Relaxed structures from a DFT study of Ir(EtCp)(chd) adsorbed on Ir(111) precovered with 5.0 O per nm²

They can include metastable forms and reference structures, such as a clean host or a free molecule. Learned potentials proposed many of the starting structures, and made any amorphous part.

A slab (C13H17Ir151O8), relaxed in rev-vdW-DF2 with the first 100 atoms held:
189
Lattice="13.643 0 0 -6.8215 11.8152 0 0 0 32.5" pbc="T T F"
Ir 1.364 0.788 6
Ir 4.093 0.788 6
Ir 6.821 0.788 6
Ir 9.55 0.788 6
Ir 12.279 0.788 6
Ir 0 3.151 6
Ir 2.729 3.151 6
Ir 5.457 3.151 6
Ir 8.186 3.151 6
Ir 10.914 3.151 6
Ir -1.364 5.514 6
Ir 1.364 5.514 6
Ir 4.093 5.514 6
Ir 6.822 5.514 6
Ir 9.55 5.514 6
Ir -2.729 7.877 6
Ir 0 7.877 6
Ir 2.729 7.877 6
Ir 5.457 7.877 6
Ir 8.186 7.877 6
Ir -4.093 10.24 6
Ir -1.364 10.24 6
Ir 1.364 10.24 6
Ir 4.093 10.24 6
Ir 6.822 10.24 6
Ir 0 0 8.228
Ir 2.729 0 8.228
Ir 5.457 0 8.228
Ir 8.186 0 8.228
Ir 10.914 0 8.228
Ir -1.364 2.363 8.228
Ir 1.364 2.363 8.228
Ir 4.093 2.363 8.228
Ir 6.822 2.363 8.228
Ir 9.55 2.363 8.228
Ir -2.729 4.726 8.228
Ir 0 4.726 8.228
Ir 2.729 4.726 8.228
Ir 5.457 4.726 8.228
Ir 8.186 4.726 8.228
Ir -4.093 7.089 8.228
Ir -1.364 7.089 8.228
Ir 1.364 7.089 8.228
Ir 4.093 7.089 8.228
Ir 6.821 7.089 8.228
Ir -5.457 9.452 8.228
Ir -2.729 9.452 8.228
Ir 0 9.452 8.228
Ir 2.729 9.452 8.228
Ir 5.457 9.452 8.228
Ir 0 1.575 10.456
Ir 2.729 1.575 10.456
Ir 5.457 1.575 10.456
Ir 8.186 1.575 10.456
Ir 10.914 1.575 10.456
Ir -1.364 3.938 10.456
Ir 1.364 3.938 10.456
Ir 4.093 3.938 10.456
Ir 6.822 3.938 10.456
Ir 9.55 3.938 10.456
Ir -2.729 6.301 10.456
Ir 0 6.301 10.456
Ir 2.729 6.301 10.456
Ir 5.457 6.301 10.456
Ir 8.186 6.301 10.456
Ir -4.093 8.665 10.456
Ir -1.364 8.665 10.456
Ir 1.364 8.665 10.456
Ir 4.093 8.665 10.456
Ir 6.821 8.665 10.456
Ir -5.457 11.027 10.456
Ir -2.729 11.027 10.456
Ir 0 11.027 10.456
Ir 2.729 11.027 10.456
Ir 5.457 11.027 10.456
Ir 1.364 0.788 12.684
Ir 4.093 0.788 12.684
Ir 6.821 0.788 12.684
Ir 9.55 0.788 12.684
Ir 12.279 0.788 12.684
Ir 0 3.151 12.684
Ir 2.729 3.151 12.684
Ir 5.457 3.151 12.684
Ir 8.186 3.151 12.684
Ir 10.914 3.151 12.684
Ir -1.364 5.514 12.684
Ir 1.364 5.514 12.684
Ir 4.093 5.514 12.684
Ir 6.822 5.514 12.684
Ir 9.55 5.514 12.684
Ir -2.729 7.877 12.684
Ir 0 7.877 12.684
Ir 2.729 7.877 12.684
Ir 5.457 7.877 12.684
Ir 8.186 7.877 12.684
Ir -4.093 10.24 12.684
Ir -1.364 10.24 12.684
Ir 1.364 10.24 12.684
Ir 4.093 10.24 12.684
Ir 6.822 10.24 12.684
Ir 2.731 0.003 14.885
Ir 5.467 0.013 14.928
Ir 10.919 0.004 14.872
Ir 13.629 0.009 14.928
Ir 12.28 2.344 14.929
Ir 1.365 2.364 14.878
Ir 4.084 2.369 14.922
Ir 6.836 2.355 14.908
Ir 9.553 2.383 14.905
Ir -2.714 4.716 14.903
Ir 0.003 4.722 14.881
Ir 2.733 4.71 14.925
Ir 5.457 4.727 14.878
Ir 8.174 4.733 14.919
Ir -1.375 7.075 14.897
Ir 1.376 7.085 14.911
Ir 4.096 7.103 14.91
Ir 6.823 7.072 14.921
Ir 9.547 7.089 14.873
Ir -2.743 9.447 14.893
Ir 5.473 9.443 14.91
Ir -5.458 9.47 14.903
Ir -0.009 9.457 14.9
Ir 2.731 9.47 14.896
Ir 1.371 11.803 14.916
Ir 5.439 1.55 17.102
Ir 2.741 1.555 17.142
Ir 8.187 1.571 17.096
Ir 10.896 1.6 17.134
Ir -1.36 3.929 17.109
Ir 6.835 3.912 17.138
Ir 1.35 3.957 17.139
Ir 9.545 3.957 17.092
Ir -2.673 6.294 17.142
Ir -0.016 6.346 17.07
Ir 2.68 6.314 17.119
Ir 5.44 6.325 17.134
Ir -1.41 8.633 17.053
Ir 1.346 8.633 17.069
Ir 6.832 8.65 17.096
Ir -4.074 8.712 17.139
Ir 4.076 8.673 17.098
Ir -5.465 11.038 17.106
Ir -2.716 10.984 17.061
Ir 5.476 10.996 17.139
Ir -0.084 1.528 17.233
Ir 4.01 3.889 17.22
Ir 8.11 6.259 17.226
Ir -0.024 11.003 17.16
Ir 2.69 10.998 17.184
O 9.614 5.492 18.446
O 4.059 5.577 18.442
O 8.196 7.946 18.449
O 1.413 0.752 18.462
O 9.52 0.848 18.462
O 5.499 3.103 18.453
O -0.014 3.215 18.464
O 4.132 10.193 18.467
C 0.051 10.917 19.487
H 7.303 0.105 19.586
H -0.035 6.704 19.561
H -2.149 11.366 19.822
H 1.886 9.621 19.856
C 0.802 9.716 19.903
C -1.33 10.649 19.88
H 2.335 7.254 20.164
C -0.112 8.683 20.282
C -1.434 9.288 20.293
C 0.184 7.239 20.521
H -2.358 8.762 20.526
C 1.618 6.934 20.936
H 1.756 5.853 21.074
H -0.541 6.834 21.246
Ir -0.204 10.296 21.806
H 1.876 7.444 21.877
H 2.321 10.804 23.022
H 7.439 0.84 23.16
C 1.309 10.546 23.347
C 0.361 11.62 23.394
H 4.988 0.104 23.494
H -2.194 9.403 23.519
C -1.007 11.211 23.547
C -1.169 9.776 23.62
H 1.844 8.569 23.989
H -0.36 7.878 24.187
C 1.207 9.397 24.334
C -0.255 8.933 24.484
H 1.621 9.72 25.306
H -0.591 8.993 25.535

A slab (C13H17Ir151O8), relaxed in rev-vdW-DF2 with the first 100 atoms held:
189
Lattice="13.643 0 0 -6.8215 11.8152 0 0 0 32.5" pbc="T T F"
Ir 1.364 0.788 6
Ir 4.093 0.788 6
Ir 6.821 0.788 6
Ir 9.55 0.788 6
Ir 12.279 0.788 6
Ir 0 3.151 6
Ir 2.729 3.151 6
Ir 5.457 3.151 6
Ir 8.186 3.151 6
Ir 10.914 3.151 6
Ir -1.364 5.514 6
Ir 1.364 5.514 6
Ir 4.093 5.514 6
Ir 6.822 5.514 6
Ir 9.55 5.514 6
Ir -2.729 7.877 6
Ir 0 7.877 6
Ir 2.729 7.877 6
Ir 5.457 7.877 6
Ir 8.186 7.877 6
Ir -4.093 10.24 6
Ir -1.364 10.24 6
Ir 1.364 10.24 6
Ir 4.093 10.24 6
Ir 6.822 10.24 6
Ir 0 0 8.228
Ir 2.729 0 8.228
Ir 5.457 0 8.228
Ir 8.186 0 8.228
Ir 10.914 0 8.228
Ir -1.364 2.363 8.228
Ir 1.364 2.363 8.228
Ir 4.093 2.363 8.228
Ir 6.822 2.363 8.228
Ir 9.55 2.363 8.228
Ir -2.729 4.726 8.228
Ir 0 4.726 8.228
Ir 2.729 4.726 8.228
Ir 5.457 4.726 8.228
Ir 8.186 4.726 8.228
Ir -4.093 7.089 8.228
Ir -1.364 7.089 8.228
Ir 1.364 7.089 8.228
Ir 4.093 7.089 8.228
Ir 6.821 7.089 8.228
Ir -5.457 9.452 8.228
Ir -2.729 9.452 8.228
Ir 0 9.452 8.228
Ir 2.729 9.452 8.228
Ir 5.457 9.452 8.228
Ir 0 1.575 10.456
Ir 2.729 1.575 10.456
Ir 5.457 1.575 10.456
Ir 8.186 1.575 10.456
Ir 10.914 1.575 10.456
Ir -1.364 3.938 10.456
Ir 1.364 3.938 10.456
Ir 4.093 3.938 10.456
Ir 6.822 3.938 10.456
Ir 9.55 3.938 10.456
Ir -2.729 6.301 10.456
Ir 0 6.301 10.456
Ir 2.729 6.301 10.456
Ir 5.457 6.301 10.456
Ir 8.186 6.301 10.456
Ir -4.093 8.665 10.456
Ir -1.364 8.665 10.456
Ir 1.364 8.665 10.456
Ir 4.093 8.665 10.456
Ir 6.821 8.665 10.456
Ir -5.457 11.027 10.456
Ir -2.729 11.027 10.456
Ir 0 11.027 10.456
Ir 2.729 11.027 10.456
Ir 5.457 11.027 10.456
Ir 1.364 0.788 12.684
Ir 4.093 0.788 12.684
Ir 6.821 0.788 12.684
Ir 9.55 0.788 12.684
Ir 12.279 0.788 12.684
Ir 0 3.151 12.684
Ir 2.729 3.151 12.684
Ir 5.457 3.151 12.684
Ir 8.186 3.151 12.684
Ir 10.914 3.151 12.684
Ir -1.364 5.514 12.684
Ir 1.364 5.514 12.684
Ir 4.093 5.514 12.684
Ir 6.822 5.514 12.684
Ir 9.55 5.514 12.684
Ir -2.729 7.877 12.684
Ir 0 7.877 12.684
Ir 2.729 7.877 12.684
Ir 5.457 7.877 12.684
Ir 8.186 7.877 12.684
Ir -4.093 10.24 12.684
Ir -1.364 10.24 12.684
Ir 1.364 10.24 12.684
Ir 4.093 10.24 12.684
Ir 6.822 10.24 12.684
Ir 2.741 0.01 14.932
Ir 10.916 0.015 14.897
Ir 4.095 2.341 14.926
Ir -1.351 2.364 14.903
Ir 1.363 2.365 14.877
Ir 6.82 2.377 14.905
Ir 9.539 2.357 14.898
Ir -2.722 4.739 14.905
Ir 0.002 4.725 14.927
Ir 2.724 4.727 14.884
Ir 5.44 4.717 14.907
Ir 8.199 4.718 14.901
Ir -1.365 7.086 14.879
Ir 1.363 7.082 14.885
Ir 4.108 7.096 14.917
Ir 6.82 7.089 14.879
Ir 9.535 7.083 14.907
Ir 2.716 9.439 14.906
Ir -5.431 9.465 14.925
Ir -2.716 9.451 14.927
Ir -0.013 9.461 14.922
Ir 5.457 9.451 14.88
Ir -1.372 11.81 14.906
Ir 1.376 11.808 14.904
Ir 6.811 11.804 14.902
Ir -0.032 1.556 17.12
Ir 5.466 1.583 17.142
Ir 8.197 1.583 17.11
Ir 10.917 1.587 17.11
Ir 4.09 3.932 17.104
Ir 9.562 3.933 17.118
Ir -1.317 3.966 17.137
Ir 6.827 3.955 17.112
Ir -2.764 6.295 17.126
Ir 2.781 6.329 17.07
Ir 5.425 6.331 17.147
Ir 8.166 6.281 17.116
Ir 4.103 8.623 17.141
Ir -4.141 8.667 17.127
Ir 1.355 8.66 17.1
Ir 6.862 8.683 17.07
Ir -5.476 10.988 17.105
Ir 0.026 11.037 17.105
Ir 2.747 11.024 17.115
Ir 5.432 11.019 17.112
Ir 2.785 1.556 17.207
Ir 1.327 3.993 17.16
Ir 0.033 6.24 17.163
Ir -1.343 8.694 17.186
Ir -2.72 11.011 17.264
O 1.292 0.764 18.427
O 10.936 3.165 18.445
O -2.8 7.863 18.442
O 6.871 0.821 18.454
O 2.701 3.24 18.452
O 6.792 5.524 18.456
O 0.062 7.816 18.455
O 4.088 10.217 18.45
C -2.669 10.794 19.311
H 4.338 1.054 19.405
H -0.519 10.772 19.642
H -4.809 11.189 19.799
H 4.865 3.368 20.103
C -1.481 10.575 20.122
C -3.835 10.885 20.172
H -1.334 8.486 20.58
H 1.228 1.619 20.817
H 2.38 3.827 20.783
Ir 4.378 0.524 20.936
C 4.847 2.748 20.999
H 6.948 1.935 21.052
C -1.446 9.437 21.126
C 5.956 1.979 21.495
H 0.234 2.847 21.634
C -3.593 10.617 21.562
C 1.175 2.282 21.693
C 2.373 3.233 21.709
H -0.544 9.552 21.747
C 3.704 2.554 21.841
H -3.295 8.525 21.869
C -2.716 9.458 21.986
H -4.43 10.856 22.228
H 2.27 3.949 22.545
H 1.136 1.659 22.6
C 5.511 1.301 22.679
C 4.12 1.63 22.862
H -2.474 9.546 23.056
H 6.111 0.654 23.313
H 3.486 1.254 23.662

A slab (C13H17Ir151O8), relaxed in rev-vdW-DF2 with the first 100 atoms held:
189
Lattice="13.643 0 0 -6.8215 11.8152 0 0 0 32.5" pbc="T T F"
Ir 1.364 0.788 6
Ir 4.093 0.788 6
Ir 6.821 0.788 6
Ir 9.55 0.788 6
Ir 12.279 0.788 6
Ir 0 3.151 6
Ir 2.729 3.151 6
Ir 5.457 3.151 6
Ir 8.186 3.151 6
Ir 10.914 3.151 6
Ir -1.364 5.514 6
Ir 1.364 5.514 6
Ir 4.093 5.514 6
Ir 6.822 5.514 6
Ir 9.55 5.514 6
Ir -2.729 7.877 6
Ir 0 7.877 6
Ir 2.729 7.877 6
Ir 5.457 7.877 6
Ir 8.186 7.877 6
Ir -4.093 10.24 6
Ir -1.364 10.24 6
Ir 1.364 10.24 6
Ir 4.093 10.24 6
Ir 6.822 10.24 6
Ir 0 0 8.228
Ir 2.729 0 8.228
Ir 5.457 0 8.228
Ir 8.186 0 8.228
Ir 10.914 0 8.228
Ir -1.364 2.363 8.228
Ir 1.364 2.363 8.228
Ir 4.093 2.363 8.228
Ir 6.822 2.363 8.228
Ir 9.55 2.363 8.228
Ir -2.729 4.726 8.228
Ir 0 4.726 8.228
Ir 2.729 4.726 8.228
Ir 5.457 4.726 8.228
Ir 8.186 4.726 8.228
Ir -4.093 7.089 8.228
Ir -1.364 7.089 8.228
Ir 1.364 7.089 8.228
Ir 4.093 7.089 8.228
Ir 6.821 7.089 8.228
Ir -5.457 9.452 8.228
Ir -2.729 9.452 8.228
Ir 0 9.452 8.228
Ir 2.729 9.452 8.228
Ir 5.457 9.452 8.228
Ir 0 1.575 10.456
Ir 2.729 1.575 10.456
Ir 5.457 1.575 10.456
Ir 8.186 1.575 10.456
Ir 10.914 1.575 10.456
Ir -1.364 3.938 10.456
Ir 1.364 3.938 10.456
Ir 4.093 3.938 10.456
Ir 6.822 3.938 10.456
Ir 9.55 3.938 10.456
Ir -2.729 6.301 10.456
Ir 0 6.301 10.456
Ir 2.729 6.301 10.456
Ir 5.457 6.301 10.456
Ir 8.186 6.301 10.456
Ir -4.093 8.665 10.456
Ir -1.364 8.665 10.456
Ir 1.364 8.665 10.456
Ir 4.093 8.665 10.456
Ir 6.821 8.665 10.456
Ir -5.457 11.027 10.456
Ir -2.729 11.027 10.456
Ir 0 11.027 10.456
Ir 2.729 11.027 10.456
Ir 5.457 11.027 10.456
Ir 1.364 0.788 12.684
Ir 4.093 0.788 12.684
Ir 6.821 0.788 12.684
Ir 9.55 0.788 12.684
Ir 12.279 0.788 12.684
Ir 0 3.151 12.684
Ir 2.729 3.151 12.684
Ir 5.457 3.151 12.684
Ir 8.186 3.151 12.684
Ir 10.914 3.151 12.684
Ir -1.364 5.514 12.684
Ir 1.364 5.514 12.684
Ir 4.093 5.514 12.684
Ir 6.822 5.514 12.684
Ir 9.55 5.514 12.684
Ir -2.729 7.877 12.684
Ir 0 7.877 12.684
Ir 2.729 7.877 12.684
Ir 5.457 7.877 12.684
Ir 8.186 7.877 12.684
Ir -4.093 10.24 12.684
Ir -1.364 10.24 12.684
Ir 1.364 10.24 12.684
Ir 4.093 10.24 12.684
Ir 6.822 10.24 12.684
Ir 0 -0.001 14.885
Ir 2.73 0.011 14.913
Ir 5.468 0.017 14.921
Ir 10.916 0.016 14.9
Ir 1.359 2.364 14.876
Ir 4.081 2.355 14.9
Ir 6.833 2.362 14.902
Ir 9.552 2.375 14.872
Ir 12.272 2.352 14.927
Ir -2.729 4.74 14.909
Ir -0.002 4.71 14.919
Ir 2.74 4.718 14.907
Ir 5.453 4.726 14.925
Ir 8.183 4.725 14.924
Ir -1.362 7.084 14.872
Ir 1.365 7.092 14.886
Ir 4.093 7.09 14.879
Ir 6.822 7.083 14.881
Ir 9.545 7.084 14.879
Ir 5.472 9.444 14.907
Ir -2.742 9.451 14.902
Ir -0.017 9.462 14.919
Ir 2.738 9.466 14.912
Ir 1.357 11.81 14.889
Ir 8.188 9.445 14.953
Ir -0.022 1.556 17.145
Ir 5.486 1.557 17.113
Ir 8.19 1.562 17.11
Ir -1.304 3.956 17.13
Ir 1.32 3.975 17.142
Ir 6.873 3.962 17.122
Ir -2.692 6.311 17.117
Ir 0.035 6.279 17.068
Ir 2.699 6.326 17.068
Ir 5.414 6.309 17.128
Ir -1.322 8.643 17.094
Ir 1.371 8.672 17.058
Ir 4.04 8.689 17.134
Ir -5.457 11.029 17.121
Ir -2.71 11.049 17.067
Ir 2.734 10.989 17.112
Ir 5.452 11.025 17.066
Ir 2.752 1.54 17.215
Ir 10.965 1.546 17.205
Ir 4.104 4.017 17.192
Ir 9.511 4.002 17.154
Ir 8.186 6.233 17.159
Ir -4.065 8.732 17.214
Ir 6.807 8.732 17.212
Ir -0.034 11.015 17.163
O 9.499 0.735 18.447
O 5.54 3.127 18.434
O 2.675 3.21 18.434
O 10.906 3.243 18.413
O 8.186 7.795 18.423
O 5.375 7.873 18.443
O 1.296 0.746 18.476
O -2.652 7.861 18.452
H 7.266 0.281 19.516
C -0.015 11.1 19.471
H -0.265 6.931 19.836
H 1.789 9.764 19.842
H -2.182 11.649 19.877
C 0.717 9.911 19.954
C -1.386 10.909 19.951
H 2.163 7.404 20.175
C -0.208 8.943 20.442
C -1.505 9.598 20.488
C 0.057 7.503 20.735
H -2.429 9.12 20.805
C 1.516 7.173 21.037
H 1.633 6.102 21.252
H -0.605 7.168 21.55
Ir -0.164 10.685 21.837
H 1.884 7.745 21.903
H 7.575 1.324 22.941
H 2.427 11.258 22.873
C 7.319 0.316 23.276
C 1.43 11.042 23.268
H 5.137 0.659 23.462
C -0.864 11.76 23.532
H -2.072 9.974 23.72
C -1.04 10.338 23.734
H 1.97 9.114 24.039
H -0.227 8.483 24.428
C 1.368 9.98 24.352
C -0.09 9.559 24.621
H 1.842 10.372 25.27
H -0.367 9.721 25.678

A slab (C13H17Ir151O8), relaxed in rev-vdW-DF2 with the first 100 atoms held:
189
Lattice="13.643 0 0 -6.8215 11.8152 0 0 0 32.5" pbc="T T F"
Ir 1.364 0.788 6
Ir 4.093 0.788 6
Ir 6.821 0.788 6
Ir 9.55 0.788 6
Ir 12.279 0.788 6
Ir 0 3.151 6
Ir 2.729 3.151 6
Ir 5.457 3.151 6
Ir 8.186 3.151 6
Ir 10.914 3.151 6
Ir -1.364 5.514 6
Ir 1.364 5.514 6
Ir 4.093 5.514 6
Ir 6.822 5.514 6
Ir 9.55 5.514 6
Ir -2.729 7.877 6
Ir 0 7.877 6
Ir 2.729 7.877 6
Ir 5.457 7.877 6
Ir 8.186 7.877 6
Ir -4.093 10.24 6
Ir -1.364 10.24 6
Ir 1.364 10.24 6
Ir 4.093 10.24 6
Ir 6.822 10.24 6
Ir 0 0 8.228
Ir 2.729 0 8.228
Ir 5.457 0 8.228
Ir 8.186 0 8.228
Ir 10.914 0 8.228
Ir -1.364 2.363 8.228
Ir 1.364 2.363 8.228
Ir 4.093 2.363 8.228
Ir 6.822 2.363 8.228
Ir 9.55 2.363 8.228
Ir -2.729 4.726 8.228
Ir 0 4.726 8.228
Ir 2.729 4.726 8.228
Ir 5.457 4.726 8.228
Ir 8.186 4.726 8.228
Ir -4.093 7.089 8.228
Ir -1.364 7.089 8.228
Ir 1.364 7.089 8.228
Ir 4.093 7.089 8.228
Ir 6.821 7.089 8.228
Ir -5.457 9.452 8.228
Ir -2.729 9.452 8.228
Ir 0 9.452 8.228
Ir 2.729 9.452 8.228
Ir 5.457 9.452 8.228
Ir 0 1.575 10.456
Ir 2.729 1.575 10.456
Ir 5.457 1.575 10.456
Ir 8.186 1.575 10.456
Ir 10.914 1.575 10.456
Ir -1.364 3.938 10.456
Ir 1.364 3.938 10.456
Ir 4.093 3.938 10.456
Ir 6.822 3.938 10.456
Ir 9.55 3.938 10.456
Ir -2.729 6.301 10.456
Ir 0 6.301 10.456
Ir 2.729 6.301 10.456
Ir 5.457 6.301 10.456
Ir 8.186 6.301 10.456
Ir -4.093 8.665 10.456
Ir -1.364 8.665 10.456
Ir 1.364 8.665 10.456
Ir 4.093 8.665 10.456
Ir 6.821 8.665 10.456
Ir -5.457 11.027 10.456
Ir -2.729 11.027 10.456
Ir 0 11.027 10.456
Ir 2.729 11.027 10.456
Ir 5.457 11.027 10.456
Ir 1.364 0.788 12.684
Ir 4.093 0.788 12.684
Ir 6.821 0.788 12.684
Ir 9.55 0.788 12.684
Ir 12.279 0.788 12.684
Ir 0 3.151 12.684
Ir 2.729 3.151 12.684
Ir 5.457 3.151 12.684
Ir 8.186 3.151 12.684
Ir 10.914 3.151 12.684
Ir -1.364 5.514 12.684
Ir 1.364 5.514 12.684
Ir 4.093 5.514 12.684
Ir 6.822 5.514 12.684
Ir 9.55 5.514 12.684
Ir -2.729 7.877 12.684
Ir 0 7.877 12.684
Ir 2.729 7.877 12.684
Ir 5.457 7.877 12.684
Ir 8.186 7.877 12.684
Ir -4.093 10.24 12.684
Ir -1.364 10.24 12.684
Ir 1.364 10.24 12.684
Ir 4.093 10.24 12.684
Ir 6.822 10.24 12.684
Ir 2.737 0.011 14.929
Ir 10.916 0.016 14.899
Ir 4.094 2.346 14.922
Ir -1.35 2.363 14.907
Ir 1.362 2.366 14.876
Ir 6.82 2.378 14.903
Ir 9.539 2.356 14.899
Ir -2.721 4.738 14.905
Ir 0.001 4.726 14.927
Ir 2.724 4.729 14.886
Ir 5.44 4.719 14.907
Ir 8.199 4.718 14.902
Ir -1.365 7.086 14.878
Ir 1.362 7.083 14.886
Ir 4.107 7.097 14.917
Ir 6.819 7.09 14.879
Ir 9.535 7.081 14.902
Ir 2.716 9.44 14.907
Ir -5.434 9.464 14.922
Ir -2.716 9.455 14.932
Ir -0.01 9.461 14.92
Ir 5.455 9.451 14.881
Ir -1.371 11.812 14.905
Ir 1.377 11.807 14.905
Ir 6.809 11.803 14.903
Ir -0.023 1.545 17.13
Ir 5.473 1.592 17.122
Ir 8.195 1.582 17.113
Ir 10.918 1.588 17.113
Ir 4.09 3.93 17.108
Ir 9.562 3.932 17.118
Ir -1.316 3.964 17.139
Ir 6.826 3.955 17.113
Ir -2.765 6.295 17.123
Ir 2.78 6.33 17.07
Ir 5.422 6.332 17.147
Ir 8.167 6.283 17.116
Ir 4.101 8.623 17.142
Ir -4.147 8.668 17.122
Ir 1.352 8.663 17.103
Ir 6.861 8.684 17.071
Ir -5.479 10.983 17.114
Ir 0.019 11.034 17.113
Ir 2.742 11.024 17.119
Ir 5.43 11.02 17.114
Ir 2.768 1.572 17.174
Ir 1.325 3.993 17.165
Ir 0.031 6.241 17.163
Ir -1.344 8.698 17.177
Ir -2.721 11.03 17.201
O 1.324 0.734 18.437
O 6.852 0.811 18.446
O 10.937 3.166 18.445
O 6.794 5.526 18.449
O -2.804 7.867 18.432
O 2.701 3.235 18.45
O 0.059 7.816 18.455
O 4.086 10.217 18.452
H -3.834 10.491 19.494
C -2.848 10.975 19.532
H 3.325 1.289 19.997
H -1.476 9.202 19.963
C 4.073 0.508 20.1
C -1.687 10.259 20.1
H 1.214 10.884 20.176
C -0.798 11.185 20.711
C 5.322 0.641 20.759
C 0.617 10.906 21.108
H 5.721 1.564 21.172
H 0.675 9.885 21.522
H 8.093 1.108 21.609
Ir -2.659 11.016 21.934
C 8.045 0.109 22.069
H 2.249 11.637 22.335
H -5.033 9.712 22.789
H -2.934 8.343 22.9
H 7.457 0.185 22.996
C -4.116 10.113 23.227
C -2.907 9.353 23.318
H 2.012 0.401 23.37
C -3.987 11.515 23.513
C 4.18 0.085 23.868
H 4.383 1.16 23.899
H -0.956 9.167 24.178
C -1.94 9.562 24.469
C -1.839 11.056 24.839
H -0.79 11.39 24.83
H -2.272 8.964 25.336
H -2.212 11.24 25.863

A slab (C13H17Ir151O8), relaxed in rev-vdW-DF2 with the first 100 atoms held:
189
Lattice="13.643 0 0 -6.8215 11.8152 0 0 0 32.5" pbc="T T F"
Ir 1.364 0.788 6
Ir 4.093 0.788 6
Ir 6.821 0.788 6
Ir 9.55 0.788 6
Ir 12.279 0.788 6
Ir 0 3.151 6
Ir 2.729 3.151 6
Ir 5.457 3.151 6
Ir 8.186 3.151 6
Ir 10.914 3.151 6
Ir -1.364 5.514 6
Ir 1.364 5.514 6
Ir 4.093 5.514 6
Ir 6.822 5.514 6
Ir 9.55 5.514 6
Ir -2.729 7.877 6
Ir 0 7.877 6
Ir 2.729 7.877 6
Ir 5.457 7.877 6
Ir 8.186 7.877 6
Ir -4.093 10.24 6
Ir -1.364 10.24 6
Ir 1.364 10.24 6
Ir 4.093 10.24 6
Ir 6.822 10.24 6
Ir 0 0 8.228
Ir 2.729 0 8.228
Ir 5.457 0 8.228
Ir 8.186 0 8.228
Ir 10.914 0 8.228
Ir -1.364 2.363 8.228
Ir 1.364 2.363 8.228
Ir 4.093 2.363 8.228
Ir 6.822 2.363 8.228
Ir 9.55 2.363 8.228
Ir -2.729 4.726 8.228
Ir 0 4.726 8.228
Ir 2.729 4.726 8.228
Ir 5.457 4.726 8.228
Ir 8.186 4.726 8.228
Ir -4.093 7.089 8.228
Ir -1.364 7.089 8.228
Ir 1.364 7.089 8.228
Ir 4.093 7.089 8.228
Ir 6.821 7.089 8.228
Ir -5.457 9.452 8.228
Ir -2.729 9.452 8.228
Ir 0 9.452 8.228
Ir 2.729 9.452 8.228
Ir 5.457 9.452 8.228
Ir 0 1.575 10.456
Ir 2.729 1.575 10.456
Ir 5.457 1.575 10.456
Ir 8.186 1.575 10.456
Ir 10.914 1.575 10.456
Ir -1.364 3.938 10.456
Ir 1.364 3.938 10.456
Ir 4.093 3.938 10.456
Ir 6.822 3.938 10.456
Ir 9.55 3.938 10.456
Ir -2.729 6.301 10.456
Ir 0 6.301 10.456
Ir 2.729 6.301 10.456
Ir 5.457 6.301 10.456
Ir 8.186 6.301 10.456
Ir -4.093 8.665 10.456
Ir -1.364 8.665 10.456
Ir 1.364 8.665 10.456
Ir 4.093 8.665 10.456
Ir 6.821 8.665 10.456
Ir -5.457 11.027 10.456
Ir -2.729 11.027 10.456
Ir 0 11.027 10.456
Ir 2.729 11.027 10.456
Ir 5.457 11.027 10.456
Ir 1.364 0.788 12.684
Ir 4.093 0.788 12.684
Ir 6.821 0.788 12.684
Ir 9.55 0.788 12.684
Ir 12.279 0.788 12.684
Ir 0 3.151 12.684
Ir 2.729 3.151 12.684
Ir 5.457 3.151 12.684
Ir 8.186 3.151 12.684
Ir 10.914 3.151 12.684
Ir -1.364 5.514 12.684
Ir 1.364 5.514 12.684
Ir 4.093 5.514 12.684
Ir 6.822 5.514 12.684
Ir 9.55 5.514 12.684
Ir -2.729 7.877 12.684
Ir 0 7.877 12.684
Ir 2.729 7.877 12.684
Ir 5.457 7.877 12.684
Ir 8.186 7.877 12.684
Ir -4.093 10.24 12.684
Ir -1.364 10.24 12.684
Ir 1.364 10.24 12.684
Ir 4.093 10.24 12.684
Ir 6.822 10.24 12.684
Ir 2.737 0.011 14.929
Ir 10.916 0.016 14.899
Ir 4.094 2.346 14.922
Ir -1.349 2.363 14.907
Ir 1.362 2.366 14.876
Ir 6.82 2.378 14.903
Ir 9.54 2.356 14.899
Ir -2.721 4.738 14.905
Ir 0.001 4.726 14.927
Ir 2.724 4.729 14.885
Ir 5.44 4.719 14.907
Ir 8.199 4.718 14.902
Ir -1.365 7.086 14.878
Ir 1.362 7.083 14.886
Ir 4.107 7.097 14.917
Ir 6.819 7.09 14.879
Ir 9.535 7.081 14.902
Ir 2.716 9.44 14.907
Ir -5.434 9.464 14.922
Ir -2.716 9.455 14.933
Ir -0.01 9.461 14.92
Ir 5.456 9.451 14.881
Ir -1.37 11.812 14.905
Ir 1.377 11.807 14.905
Ir 6.809 11.803 14.903
Ir -0.023 1.545 17.131
Ir 5.474 1.593 17.122
Ir 8.196 1.582 17.113
Ir 10.918 1.588 17.113
Ir 4.09 3.931 17.108
Ir 9.563 3.932 17.117
Ir -1.316 3.964 17.139
Ir 6.826 3.955 17.113
Ir -2.765 6.295 17.122
Ir 2.78 6.33 17.07
Ir 5.423 6.332 17.147
Ir 8.167 6.284 17.116
Ir 4.101 8.623 17.142
Ir -4.146 8.669 17.123
Ir 1.352 8.663 17.103
Ir 6.861 8.685 17.071
Ir -5.478 10.983 17.114
Ir 0.019 11.034 17.113
Ir 2.743 11.024 17.119
Ir 5.43 11.02 17.114
Ir 2.768 1.572 17.174
Ir 1.326 3.994 17.165
Ir 0.031 6.242 17.163
Ir -1.344 8.698 17.177
Ir -2.721 11.031 17.202
O 1.325 0.734 18.438
O 6.855 0.811 18.445
O 10.937 3.166 18.445
O 6.795 5.526 18.449
O -2.804 7.866 18.432
O 2.702 3.235 18.45
O 0.059 7.816 18.455
O 4.086 10.217 18.452
H -3.846 10.524 19.5
C -2.85 10.988 19.535
H 3.371 1.318 19.99
H -1.515 9.187 19.971
C 4.103 0.521 20.095
C -1.702 10.249 20.103
H 1.212 10.825 20.159
C 5.357 0.63 20.748
C -0.791 11.16 20.704
C 0.62 10.855 21.094
H 5.778 1.547 21.154
H 0.663 9.833 21.506
H 8.131 1.045 21.598
Ir -2.65 11.038 21.936
C 8.071 0.046 22.054
H 2.272 11.556 22.313
H -5.059 9.815 22.812
H -3.004 8.379 22.916
H 7.49 0.128 22.985
C -4.127 10.188 23.242
C -2.942 9.39 23.328
H 2.07 0.497 23.382
C -3.951 11.586 23.522
C 4.231 0.114 23.865
H 4.47 1.182 23.889
H -0.993 9.142 24.181
C -1.962 9.572 24.474
C -1.808 11.064 24.833
H -0.749 11.363 24.813
H -2.31 8.991 25.346
H -2.164 11.266 25.86
